Relaxed structures from a DFT study of the C vacancy at the Si core of the basal 30° Shockley partial in SiC (P63mc)

They can include metastable forms and reference structures, such as a clean host or a free molecule. Learned potentials proposed many of the starting structures, and made any amorphous part.

The defect in the perfect supercell (C447Si448, charge +2), relaxed in r2SCAN:
895
Lattice="18.6574 -20.1532 -1.5388 18.6574 20.1532 1.5388 0 0 12.3107" pbc="T T T"
C 17.772 -15.743 -0.005
Si 15.973 -15.105 -0.002
Si 21.332 -15.104 0.016
C 15.994 -13.229 0
C 21.321 -13.228 -0.001
Si 14.21 -12.591 0.001
Si 19.548 -12.589 0.001
Si 24.881 -12.592 0
C 14.216 -10.702 0
C 19.546 -10.703 0
C 24.877 -10.701 0
Si 10.66 -10.076 0
Si 15.991 -10.074 0
Si 21.324 -10.073 0
Si 26.655 -10.076 0
C 10.661 -8.189 0
C 15.992 -8.189 0
C 21.323 -8.189 0
C 26.653 -8.189 0
Si 7.108 -7.56 0
Si 12.438 -7.557 0
Si 17.769 -7.555 0
Si 23.1 -7.556 0
Si 28.43 -7.558 0
C 7.108 -5.663 0
C 12.438 -5.663 0
C 17.769 -5.663 0
C 23.1 -5.663 0
C 28.43 -5.663 0
Si 5.334 -5.044 0
Si 10.662 -5.04 0
Si 15.992 -5.038 0
Si 21.323 -5.038 0
Si 26.652 -5.039 0
Si 31.981 -5.044 0
C 5.331 -3.151 0
C 10.661 -3.151 0
C 15.992 -3.151 0
C 21.323 -3.151 0
C 26.654 -3.151 0
C 31.984 -3.151 0
Si 3.561 -2.528 0
Si 8.887 -2.521 0
Si 14.216 -2.519 0
Si 19.546 -2.519 0
Si 24.875 -2.519 0
Si 30.203 -2.522 0
C 3.555 -0.626 0
C 8.884 -0.625 0
C 14.215 -0.625 0
C 19.546 -0.625 0
C 24.877 -0.625 0
C 30.209 -0.625 0
C 35.531 -0.615 0
Si 5.341 -0.006 0
Si 10.664 -0.001 0
Si 15.993 -0.001 0
Si 21.323 -0.001 0
Si 26.651 -0.001 0
Si 31.978 -0.003 0
Si 17.715 -17.592 0.091
C 18.666 -18.274 1.528
C 15.105 -15.74 1.538
C 20.436 -15.74 1.541
C 13.327 -13.227 1.539
C 18.657 -13.229 1.537
C 23.988 -13.227 1.538
Si 16.878 -12.59 1.541
Si 22.216 -12.591 1.541
C 11.55 -10.701 1.539
C 16.881 -10.702 1.539
C 22.211 -10.702 1.538
Si 13.325 -10.075 1.539
Si 18.657 -10.073 1.539
Si 23.99 -10.075 1.539
C 7.996 -8.189 1.539
C 13.327 -8.189 1.539
C 18.658 -8.189 1.539
C 23.988 -8.189 1.539
C 29.319 -8.189 1.539
Si 9.773 -7.558 1.539
Si 15.103 -7.556 1.539
Si 20.435 -7.555 1.539
Si 25.765 -7.557 1.539
C 9.773 -5.663 1.539
C 15.104 -5.663 1.539
C 20.434 -5.663 1.539
C 25.765 -5.663 1.539
C 31.095 -5.663 1.539
Si 7.998 -5.041 1.539
Si 13.327 -5.039 1.539
Si 18.657 -5.038 1.539
Si 23.988 -5.038 1.539
Si 29.316 -5.041 1.539
C 7.996 -3.151 1.539
C 13.327 -3.151 1.539
C 18.658 -3.151 1.539
C 23.988 -3.151 1.539
C 29.319 -3.151 1.539
Si 6.223 -2.523 1.54
Si 11.551 -2.52 1.539
Si 16.881 -2.519 1.539
Si 22.211 -2.519 1.539
Si 27.539 -2.52 1.539
Si 32.865 -2.525 1.539
C 0.891 -0.615 1.544
C 6.218 -0.625 1.539
C 11.549 -0.625 1.539
C 16.881 -0.625 1.539
C 22.212 -0.625 1.539
C 27.543 -0.625 1.539
C 32.874 -0.625 1.538
Si 2.682 -0.013 1.538
Si 8.001 -0.002 1.539
Si 13.328 -0.001 1.539
Si 18.658 -0.001 1.539
Si 23.987 -0.001 1.539
Si 29.315 -0.002 1.539
C 2.648 1.88 1.54
C 7.994 1.887 1.539
C 13.326 1.887 1.539
C 18.658 1.887 1.539
C 23.989 1.888 1.539
C 29.32 1.887 1.539
C 34.657 1.879 1.524
Si 4.461 2.527 1.538
Si 9.777 2.519 1.539
Si 15.105 2.518 1.539
Si 20.434 2.518 1.539
Si 25.763 2.519 1.539
Si 31.089 2.521 1.539
C 4.44 4.413 1.538
C 9.772 4.413 1.539
C 15.103 4.413 1.539
C 20.434 4.413 1.539
C 25.765 4.413 1.539
C 31.095 4.414 1.539
Si 8 5.04 1.539
Si 13.328 5.037 1.539
Si 18.657 5.036 1.539
Si 23.986 5.037 1.539
Si 29.313 5.04 1.539
C 7.996 6.926 1.539
C 13.327 6.926 1.539
C 18.658 6.926 1.539
C 23.988 6.926 1.539
C 29.319 6.926 1.539
Si 11.552 7.557 1.539
Si 16.881 7.555 1.539
Si 22.211 7.556 1.539
Si 27.539 7.558 1.539
C 11.55 9.452 1.539
C 16.881 9.452 1.539
C 22.211 9.452 1.539
C 27.542 9.452 1.539
Si 13.327 10.074 1.539
Si 18.657 10.072 1.539
Si 23.988 10.074 1.539
C 13.327 11.964 1.539
C 18.657 11.965 1.539
C 23.988 11.965 1.539
Si 15.102 12.59 1.539
Si 20.435 12.589 1.539
C 15.103 14.49 1.539
C 20.435 14.49 1.539
Si 18.657 15.097 1.539
C 18.657 17.002 1.539
Si 16.872 17.603 1.539
Si 18.656 19.969 1.539
Si 20.442 -17.624 1.55
Si 18.669 -15.104 1.552
Si 34.64 -0.014 1.552
Si 17.758 -17.625 3.09
C 17.77 -15.74 3.077
Si 15.989 -15.107 3.08
Si 21.331 -15.108 3.084
C 15.992 -13.227 3.078
C 21.323 -13.227 3.078
Si 14.211 -12.592 3.078
Si 19.548 -12.59 3.08
Si 24.88 -12.593 3.078
C 14.215 -10.701 3.078
C 19.545 -10.702 3.077
C 24.876 -10.701 3.077
Si 10.66 -10.076 3.078
Si 15.99 -10.074 3.078
Si 21.324 -10.074 3.078
Si 26.655 -10.076 3.078
C 10.661 -8.189 3.078
C 15.992 -8.189 3.078
C 21.323 -8.189 3.078
C 26.653 -8.189 3.078
Si 7.108 -7.559 3.078
Si 12.438 -7.557 3.078
Si 17.769 -7.555 3.078
Si 23.1 -7.556 3.078
Si 28.43 -7.558 3.078
C 7.108 -5.663 3.078
C 12.438 -5.663 3.078
C 17.769 -5.663 3.078
C 23.1 -5.663 3.078
C 28.43 -5.663 3.078
Si 5.333 -5.043 3.079
Si 10.662 -5.04 3.078
Si 15.992 -5.038 3.078
Si 21.323 -5.038 3.078
Si 26.652 -5.039 3.078
Si 31.981 -5.043 3.078
C 5.33 -3.15 3.078
C 10.661 -3.151 3.078
C 15.992 -3.151 3.078
C 21.323 -3.151 3.078
C 26.654 -3.151 3.078
C 31.984 -3.151 3.078
Si 3.559 -2.525 3.081
Si 8.887 -2.521 3.078
Si 14.216 -2.519 3.078
Si 19.546 -2.519 3.078
Si 24.875 -2.519 3.078
Si 30.203 -2.522 3.078
C 3.551 -0.625 3.077
C 8.884 -0.625 3.078
C 14.215 -0.625 3.078
C 19.546 -0.625 3.078
C 24.877 -0.625 3.078
C 30.209 -0.625 3.077
C 35.537 -0.627 3.079
Si 5.336 -0.005 3.078
Si 10.664 -0.001 3.078
Si 15.993 -0.001 3.078
Si 21.323 -0.001 3.078
Si 26.652 -0.001 3.078
Si 31.979 -0.005 3.079
C 5.324 1.886 3.077
C 10.66 1.887 3.078
C 15.992 1.887 3.078
C 21.323 1.888 3.078
C 26.655 1.888 3.078
C 31.989 1.886 3.073
Si 7.113 2.521 3.077
Si 12.44 2.519 3.078
Si 17.769 2.518 3.078
Si 23.099 2.519 3.078
Si 28.427 2.52 3.078
Si 33.751 2.527 3.091
C 7.107 4.413 3.077
C 12.438 4.413 3.078
C 17.769 4.413 3.078
C 23.1 4.413 3.078
C 28.431 4.413 3.078
Si 5.337 5.042 3.081
Si 10.664 5.038 3.078
Si 15.992 5.036 3.078
Si 21.322 5.036 3.078
Si 26.65 5.038 3.078
Si 31.976 5.042 3.078
C 10.661 6.926 3.078
C 15.992 6.926 3.078
C 21.323 6.926 3.078
C 26.654 6.926 3.078
Si 8.887 7.558 3.078
Si 14.216 7.556 3.078
Si 19.546 7.555 3.078
Si 24.875 7.557 3.078
Si 30.203 7.56 3.078
C 8.884 9.452 3.078
C 14.215 9.452 3.078
C 19.546 9.452 3.078
C 24.877 9.452 3.078
Si 10.662 10.075 3.078
Si 15.992 10.072 3.078
Si 21.323 10.072 3.078
Si 26.653 10.075 3.078
C 15.992 11.964 3.078
C 21.323 11.964 3.078
Si 12.437 12.593 3.078
Si 17.768 12.589 3.078
Si 23.101 12.592 3.078
C 17.768 14.49 3.078
C 23.1 14.491 3.078
Si 15.989 15.104 3.078
Si 21.325 15.104 3.079
C 15.991 17.004 3.079
C 21.324 17.004 3.078
Si 19.55 17.603 3.084
C 18.661 -18.268 4.617
Si 20.439 -17.63 4.617
C 15.106 -15.74 4.617
C 20.435 -15.739 4.616
Si 18.662 -15.108 4.617
C 13.327 -13.227 4.617
C 18.657 -13.227 4.617
C 23.988 -13.227 4.616
Si 16.879 -12.59 4.617
Si 22.215 -12.59 4.616
C 11.55 -10.701 4.617
C 16.88 -10.701 4.617
C 22.211 -10.701 4.616
Si 13.325 -10.075 4.617
Si 18.657 -10.073 4.617
Si 23.99 -10.075 4.616
C 7.996 -8.189 4.617
C 13.327 -8.189 4.617
C 18.658 -8.189 4.617
C 23.988 -8.189 4.616
C 29.319 -8.189 4.617
Si 9.773 -7.558 4.617
Si 15.103 -7.556 4.617
Si 20.435 -7.556 4.617
Si 25.765 -7.557 4.617
C 9.773 -5.663 4.617
C 15.104 -5.663 4.617
C 20.434 -5.663 4.616
C 25.765 -5.663 4.617
C 31.096 -5.663 4.617
Si 7.998 -5.041 4.617
Si 13.327 -5.039 4.617
Si 18.658 -5.038 4.617
Si 23.988 -5.038 4.616
Si 29.317 -5.041 4.617
C 7.996 -3.151 4.617
C 13.326 -3.151 4.617
C 18.657 -3.151 4.617
C 23.988 -3.151 4.616
C 29.319 -3.151 4.616
Si 6.223 -2.522 4.617
Si 11.551 -2.52 4.617
Si 16.881 -2.519 4.617
Si 22.211 -2.519 4.616
Si 27.54 -2.52 4.616
Si 32.869 -2.524 4.617
C 0.888 -0.624 4.616
C 6.217 -0.625 4.616
C 11.549 -0.625 4.617
C 16.881 -0.625 4.617
C 22.212 -0.625 4.616
C 27.543 -0.625 4.616
C 32.873 -0.626 4.616
Si 2.668 -0.003 4.618
Si 7.999 -0.002 4.617
Si 13.328 -0.001 4.617
Si 18.658 -0.001 4.617
Si 23.987 -0.001 4.617
Si 29.316 -0.002 4.617
Si 34.642 -0.007 4.621
C 2.664 1.887 4.616
C 7.992 1.887 4.616
C 13.326 1.887 4.617
C 18.658 1.887 4.617
C 23.989 1.888 4.617
C 29.322 1.887 4.615
C 34.651 1.886 4.615
Si 4.447 2.522 4.619
Si 9.775 2.519 4.616
Si 15.104 2.518 4.617
Si 20.434 2.518 4.617
Si 25.764 2.519 4.617
Si 31.092 2.521 4.618
C 4.443 4.414 4.617
C 9.772 4.413 4.616
C 15.103 4.413 4.617
C 20.434 4.413 4.617
C 25.766 4.413 4.617
C 31.097 4.413 4.617
Si 8 5.039 4.617
Si 13.328 5.037 4.617
Si 18.657 5.036 4.617
Si 23.987 5.037 4.617
Si 29.315 5.039 4.617
C 7.996 6.926 4.616
C 13.327 6.926 4.617
C 18.658 6.926 4.617
C 23.988 6.926 4.617
C 29.319 6.926 4.617
Si 11.551 7.557 4.617
Si 16.881 7.555 4.617
Si 22.211 7.555 4.617
Si 27.54 7.558 4.617
C 11.55 9.452 4.617
C 16.881 9.452 4.617
C 22.212 9.452 4.617
C 27.542 9.452 4.617
Si 13.327 10.074 4.617
Si 18.657 10.072 4.617
Si 23.988 10.074 4.617
C 13.326 11.964 4.617
C 18.657 11.964 4.617
C 23.988 11.964 4.617
Si 15.102 12.591 4.617
Si 20.435 12.59 4.617
C 15.103 14.491 4.617
C 20.434 14.49 4.617
Si 18.658 15.104 4.618
C 18.657 17.004 4.618
Si 16.877 17.624 4.621
Si 18.648 20.14 4.629
Si 17.758 -17.626 6.143
Si 21.331 -15.108 6.149
C 17.77 -15.74 6.156
Si 15.989 -15.107 6.153
C 15.992 -13.227 6.155
C 21.323 -13.227 6.155
Si 14.211 -12.592 6.155
Si 19.548 -12.59 6.153
Si 24.88 -12.593 6.155
C 14.215 -10.701 6.155
C 19.545 -10.702 6.156
C 24.876 -10.701 6.155
Si 10.66 -10.076 6.155
Si 15.99 -10.074 6.155
Si 21.324 -10.074 6.155
Si 26.655 -10.076 6.155
C 10.661 -8.189 6.155
C 15.992 -8.189 6.155
C 21.323 -8.189 6.155
C 26.653 -8.189 6.155
Si 7.108 -7.559 6.155
Si 12.438 -7.557 6.155
Si 17.769 -7.555 6.155
Si 23.1 -7.556 6.155
Si 28.43 -7.558 6.155
C 7.108 -5.663 6.155
C 12.438 -5.663 6.155
C 17.769 -5.663 6.155
C 23.1 -5.663 6.155
C 28.43 -5.663 6.155
Si 5.333 -5.043 6.155
Si 10.662 -5.039 6.155
Si 15.992 -5.038 6.155
Si 21.323 -5.038 6.155
Si 26.652 -5.039 6.155
Si 31.982 -5.043 6.155
C 5.331 -3.15 6.155
C 10.661 -3.151 6.155
C 15.992 -3.151 6.155
C 21.323 -3.151 6.155
C 26.654 -3.151 6.155
C 31.984 -3.151 6.155
Si 3.558 -2.523 6.155
Si 8.887 -2.521 6.155
Si 14.216 -2.519 6.155
Si 19.546 -2.519 6.155
Si 24.875 -2.519 6.155
Si 30.204 -2.522 6.155
C 3.552 -0.624 6.155
C 8.883 -0.625 6.155
C 14.215 -0.625 6.155
C 19.546 -0.625 6.155
C 24.878 -0.625 6.155
C 30.208 -0.625 6.155
C 35.538 -0.626 6.155
Si 5.334 -0.002 6.155
Si 10.663 -0.001 6.155
Si 15.993 -0.001 6.155
Si 21.323 -0.001 6.155
Si 26.652 -0.001 6.155
Si 31.979 -0.004 6.155
C 5.328 1.887 6.155
C 10.659 1.887 6.155
C 15.992 1.887 6.155
C 21.323 1.888 6.155
C 26.656 1.888 6.155
C 31.986 1.887 6.155
Si 7.111 2.52 6.155
Si 12.439 2.519 6.155
Si 17.769 2.518 6.155
Si 23.099 2.519 6.155
Si 28.429 2.519 6.155
Si 33.753 2.522 6.155
C 7.107 4.413 6.155
C 12.438 4.413 6.155
C 17.769 4.413 6.155
C 23.1 4.413 6.155
C 28.432 4.413 6.155
Si 5.337 5.042 6.155
Si 10.663 5.038 6.155
Si 15.992 5.036 6.155
Si 21.322 5.036 6.155
Si 26.651 5.038 6.155
Si 31.98 5.042 6.155
C 10.661 6.926 6.155
C 15.992 6.926 6.155
C 21.323 6.926 6.155
C 26.654 6.926 6.155
Si 8.887 7.558 6.155
Si 14.216 7.556 6.155
Si 19.546 7.555 6.155
Si 24.875 7.557 6.155
Si 30.204 7.559 6.155
C 8.884 9.452 6.155
C 14.215 9.452 6.155
C 19.546 9.452 6.155
C 24.877 9.452 6.155
Si 10.662 10.075 6.155
Si 15.992 10.073 6.155
Si 21.323 10.073 6.155
Si 26.653 10.075 6.155
C 15.992 11.965 6.155
C 21.323 11.964 6.155
Si 12.437 12.593 6.155
Si 17.769 12.59 6.156
Si 23.101 12.592 6.156
C 17.769 14.491 6.156
C 23.1 14.49 6.155
Si 15.99 15.108 6.156
Si 21.325 15.108 6.156
C 15.992 17.002 6.156
C 21.323 17.003 6.156
Si 19.549 17.627 6.159
C 18.666 -18.274 7.705
Si 20.442 -17.624 7.683
C 15.105 -15.74 7.695
C 20.436 -15.74 7.692
Si 18.669 -15.105 7.681
C 13.327 -13.227 7.694
C 18.657 -13.229 7.696
C 23.988 -13.227 7.695
Si 16.878 -12.59 7.692
Si 22.216 -12.591 7.692
C 11.55 -10.701 7.694
C 16.881 -10.702 7.694
C 22.211 -10.702 7.695
Si 13.325 -10.075 7.694
Si 18.657 -10.073 7.694
Si 23.99 -10.075 7.694
C 7.996 -8.189 7.694
C 13.327 -8.189 7.694
C 18.658 -8.189 7.694
C 23.988 -8.189 7.694
C 29.319 -8.189 7.694
Si 9.773 -7.558 7.694
Si 15.103 -7.556 7.694
Si 20.435 -7.555 7.694
Si 25.765 -7.557 7.694
C 9.773 -5.663 7.694
C 15.104 -5.663 7.694
C 20.434 -5.663 7.694
C 25.765 -5.663 7.694
C 31.096 -5.663 7.694
Si 7.998 -5.041 7.694
Si 13.327 -5.039 7.694
Si 18.657 -5.038 7.694
Si 23.988 -5.038 7.694
Si 29.317 -5.041 7.694
C 7.996 -3.151 7.694
C 13.326 -3.151 7.694
C 18.658 -3.151 7.694
C 23.988 -3.151 7.694
C 29.319 -3.151 7.694
Si 6.223 -2.522 7.694
Si 11.551 -2.52 7.694
Si 16.881 -2.519 7.694
Si 22.211 -2.519 7.694
Si 27.54 -2.52 7.694
Si 32.869 -2.524 7.693
C 0.888 -0.625 7.695
C 6.217 -0.625 7.694
C 11.549 -0.625 7.694
C 16.881 -0.625 7.694
C 22.212 -0.625 7.694
C 27.543 -0.625 7.694
C 32.873 -0.626 7.694
Si 2.668 -0.003 7.692
Si 7.999 -0.002 7.694
Si 13.328 -0.001 7.694
Si 18.658 -0.001 7.694
Si 23.987 -0.001 7.694
Si 29.316 -0.002 7.694
Si 34.642 -0.007 7.689
C 2.664 1.887 7.695
C 7.992 1.887 7.695
C 13.326 1.887 7.694
C 18.658 1.887 7.694
C 23.989 1.888 7.694
C 29.322 1.887 7.695
C 34.651 1.886 7.695
Si 4.447 2.522 7.692
Si 9.775 2.519 7.695
Si 15.104 2.518 7.694
Si 20.434 2.518 7.694
Si 25.764 2.519 7.694
Si 31.092 2.521 7.693
C 4.443 4.414 7.694
C 9.772 4.413 7.694
C 15.103 4.413 7.694
C 20.434 4.413 7.694
C 25.766 4.413 7.694
C 31.097 4.413 7.694
Si 8 5.039 7.694
Si 13.328 5.037 7.694
Si 18.657 5.036 7.694
Si 23.987 5.037 7.694
Si 29.315 5.039 7.694
C 7.996 6.926 7.694
C 13.327 6.926 7.694
C 18.657 6.926 7.694
C 23.988 6.926 7.694
C 29.319 6.926 7.694
Si 11.551 7.557 7.694
Si 16.881 7.555 7.694
Si 22.211 7.556 7.694
Si 27.54 7.558 7.694
C 11.55 9.452 7.694
C 16.881 9.452 7.694
C 22.212 9.452 7.694
C 27.542 9.452 7.694
Si 13.327 10.074 7.694
Si 18.657 10.072 7.694
Si 23.988 10.074 7.694
C 13.326 11.964 7.694
C 18.657 11.965 7.694
C 23.988 11.964 7.694
Si 15.103 12.591 7.694
Si 20.435 12.591 7.694
C 15.103 14.49 7.694
C 20.434 14.49 7.694
Si 18.658 15.108 7.694
C 18.657 17.003 7.694
Si 16.879 17.627 7.694
Si 18.655 20.145 7.694
Si 17.716 -17.593 9.143
C 17.772 -15.743 9.238
Si 15.973 -15.105 9.235
Si 21.332 -15.105 9.217
C 15.994 -13.229 9.233
C 21.321 -13.228 9.234
Si 14.21 -12.591 9.233
Si 19.548 -12.589 9.232
Si 24.881 -12.592 9.232
C 14.216 -10.702 9.233
C 19.546 -10.703 9.233
C 24.877 -10.701 9.233
Si 10.66 -10.076 9.233
Si 15.991 -10.074 9.233
Si 21.324 -10.073 9.233
Si 26.655 -10.076 9.233
C 10.661 -8.189 9.233
C 15.992 -8.189 9.233
C 21.323 -8.189 9.233
C 26.653 -8.189 9.233
Si 7.108 -7.559 9.233
Si 12.438 -7.557 9.233
Si 17.769 -7.555 9.233
Si 23.1 -7.556 9.233
Si 28.43 -7.558 9.233
C 7.108 -5.663 9.233
C 12.438 -5.663 9.233
C 17.769 -5.663 9.233
C 23.1 -5.663 9.233
C 28.43 -5.663 9.233
Si 5.333 -5.043 9.232
Si 10.662 -5.04 9.233
Si 15.992 -5.038 9.233
Si 21.323 -5.038 9.233
Si 26.652 -5.039 9.233
Si 31.981 -5.043 9.233
C 5.331 -3.15 9.233
C 10.661 -3.151 9.233
C 15.992 -3.151 9.233
C 21.323 -3.151 9.233
C 26.654 -3.151 9.233
C 31.984 -3.151 9.233
Si 3.559 -2.525 9.229
Si 8.887 -2.521 9.233
Si 14.216 -2.519 9.233
Si 19.546 -2.519 9.233
Si 24.875 -2.519 9.233
Si 30.203 -2.522 9.233
C 3.551 -0.625 9.234
C 8.883 -0.625 9.233
C 14.215 -0.625 9.233
C 19.546 -0.625 9.233
C 24.877 -0.625 9.233
C 30.209 -0.625 9.234
C 35.537 -0.627 9.232
Si 5.336 -0.005 9.233
Si 10.664 -0.001 9.233
Si 15.993 -0.001 9.233
Si 21.323 -0.001 9.233
Si 26.652 -0.001 9.233
Si 31.979 -0.005 9.231
C 5.324 1.886 9.234
C 10.66 1.887 9.233
C 15.992 1.887 9.233
C 21.323 1.888 9.233
C 26.655 1.888 9.233
C 31.989 1.886 9.237
Si 7.113 2.521 9.234
Si 12.44 2.519 9.233
Si 17.769 2.518 9.233
Si 23.099 2.519 9.233
Si 28.427 2.52 9.233
Si 33.751 2.527 9.219
C 7.107 4.413 9.234
C 12.438 4.413 9.233
C 17.769 4.413 9.233
C 23.1 4.413 9.233
C 28.431 4.413 9.233
Si 5.337 5.042 9.229
Si 10.664 5.038 9.233
Si 15.992 5.036 9.233
Si 21.322 5.036 9.233
Si 26.65 5.038 9.233
Si 31.976 5.042 9.233
C 10.661 6.926 9.233
C 15.992 6.926 9.233
C 21.323 6.926 9.233
C 26.654 6.926 9.233
Si 8.887 7.558 9.233
Si 14.216 7.556 9.233
Si 19.546 7.555 9.233
Si 24.875 7.557 9.233
Si 30.203 7.56 9.233
C 8.884 9.452 9.233
C 14.215 9.452 9.233
C 19.546 9.452 9.233
C 24.877 9.452 9.233
Si 10.662 10.075 9.233
Si 15.992 10.073 9.233
Si 21.323 10.073 9.233
Si 26.653 10.075 9.233
C 15.992 11.965 9.233
C 21.323 11.964 9.233
Si 12.438 12.593 9.233
Si 17.769 12.59 9.233
Si 23.101 12.592 9.233
C 17.769 14.491 9.233
C 23.1 14.49 9.233
Si 15.99 15.108 9.232
Si 21.325 15.108 9.232
C 15.992 17.002 9.233
C 21.323 17.003 9.233
Si 19.549 17.627 9.23
Si 20.542 -17.591 10.772
C 15.101 -15.74 10.772
C 20.429 -15.742 10.772
Si 18.658 -15.101 10.772
C 13.327 -13.227 10.772
C 18.657 -13.231 10.772
C 23.988 -13.227 10.772
Si 16.878 -12.589 10.772
Si 22.216 -12.591 10.772
C 11.55 -10.701 10.772
C 16.881 -10.703 10.772
C 22.211 -10.702 10.772
Si 13.325 -10.075 10.772
Si 18.657 -10.073 10.772
Si 23.99 -10.075 10.772
C 7.996 -8.189 10.772
C 13.327 -8.189 10.772
C 18.658 -8.189 10.772
C 23.988 -8.189 10.772
C 29.319 -8.189 10.772
Si 9.773 -7.558 10.772
Si 15.103 -7.556 10.772
Si 20.435 -7.555 10.772
Si 25.765 -7.557 10.772
C 9.773 -5.663 10.772
C 15.104 -5.663 10.772
C 20.434 -5.663 10.772
C 25.765 -5.663 10.772
C 31.095 -5.663 10.772
Si 7.998 -5.041 10.772
Si 13.327 -5.039 10.772
Si 18.657 -5.038 10.772
Si 23.988 -5.038 10.772
Si 29.316 -5.041 10.772
C 7.996 -3.151 10.772
C 13.327 -3.151 10.772
C 18.658 -3.151 10.772
C 23.988 -3.151 10.772
C 29.319 -3.151 10.772
Si 6.223 -2.523 10.771
Si 11.551 -2.52 10.772
Si 16.881 -2.519 10.772
Si 22.211 -2.519 10.772
Si 27.539 -2.52 10.772
Si 32.865 -2.525 10.771
C 0.891 -0.615 10.766
C 6.218 -0.625 10.772
C 11.549 -0.625 10.772
C 16.881 -0.625 10.772
C 22.212 -0.625 10.772
C 27.543 -0.625 10.772
C 32.874 -0.625 10.773
Si 2.682 -0.013 10.773
Si 8.001 -0.002 10.772
Si 13.328 -0.001 10.772
Si 18.658 -0.001 10.772
Si 23.987 -0.001 10.772
Si 29.315 -0.002 10.772
Si 34.64 -0.014 10.758
C 2.648 1.879 10.771
C 7.994 1.887 10.772
C 13.326 1.887 10.772
C 18.658 1.887 10.772
C 23.989 1.888 10.772
C 29.32 1.887 10.772
C 34.657 1.879 10.786
Si 4.461 2.527 10.773
Si 9.777 2.519 10.772
Si 15.105 2.518 10.772
Si 20.434 2.518 10.772
Si 25.763 2.519 10.772
Si 31.089 2.521 10.772
C 4.44 4.413 10.772
C 9.772 4.413 10.772
C 15.103 4.413 10.772
C 20.434 4.413 10.772
C 25.765 4.413 10.772
C 31.095 4.414 10.772
Si 8 5.04 10.772
Si 13.328 5.037 10.772
Si 18.657 5.036 10.772
Si 23.986 5.037 10.772
Si 29.313 5.04 10.772
C 7.996 6.926 10.772
C 13.327 6.926 10.772
C 18.658 6.926 10.772
C 23.988 6.926 10.772
C 29.319 6.926 10.772
Si 11.552 7.557 10.772
Si 16.881 7.555 10.772
Si 22.211 7.556 10.772
Si 27.539 7.558 10.772
C 11.55 9.452 10.772
C 16.881 9.452 10.772
C 22.211 9.452 10.772
C 27.542 9.452 10.772
Si 13.327 10.074 10.772
Si 18.657 10.072 10.772
Si 23.988 10.074 10.772
C 13.327 11.964 10.772
C 18.657 11.964 10.772
C 23.988 11.965 10.772
Si 15.102 12.591 10.772
Si 20.435 12.59 10.771
C 15.103 14.491 10.772
C 20.434 14.49 10.772
Si 18.658 15.104 10.77
C 18.657 17.004 10.771
Si 16.877 17.624 10.768
Si 18.648 20.14 10.759
C 5.328 1.887 12.311
C 10.66 1.887 12.311
C 15.992 1.887 12.311
C 21.323 1.888 12.311
C 26.654 1.888 12.311
C 31.986 1.887 12.311
Si 7.116 2.521 12.311
Si 12.44 2.519 12.311
Si 17.769 2.518 12.311
Si 23.099 2.519 12.311
Si 28.427 2.52 12.311
Si 33.745 2.528 12.311
C 7.106 4.414 12.311
C 12.438 4.413 12.311
C 17.769 4.413 12.311
C 23.1 4.414 12.311
C 28.431 4.414 12.311
Si 5.337 5.045 12.311
Si 10.664 5.038 12.311
Si 15.993 5.036 12.311
Si 21.322 5.036 12.311
Si 26.65 5.038 12.311
Si 31.971 5.043 12.311
C 10.661 6.926 12.311
C 15.992 6.926 12.311
C 21.323 6.926 12.311
C 26.654 6.926 12.311
Si 8.887 7.559 12.311
Si 14.216 7.556 12.311
Si 19.546 7.555 12.311
Si 24.875 7.557 12.311
Si 30.202 7.56 12.311
C 8.884 9.452 12.311
C 14.215 9.452 12.311
C 19.546 9.452 12.311
C 24.877 9.452 12.311
Si 10.662 10.075 12.311
Si 15.992 10.072 12.311
Si 21.323 10.072 12.311
Si 26.653 10.075 12.311
C 15.992 11.964 12.311
C 21.323 11.964 12.311
Si 12.437 12.593 12.311
Si 17.768 12.589 12.31
Si 23.101 12.592 12.31
C 17.768 14.49 12.31
C 23.1 14.491 12.311
Si 15.989 15.104 12.31
Si 21.325 15.104 12.31
C 15.991 17.004 12.31
C 21.324 17.004 12.31
Si 19.55 17.603 12.305
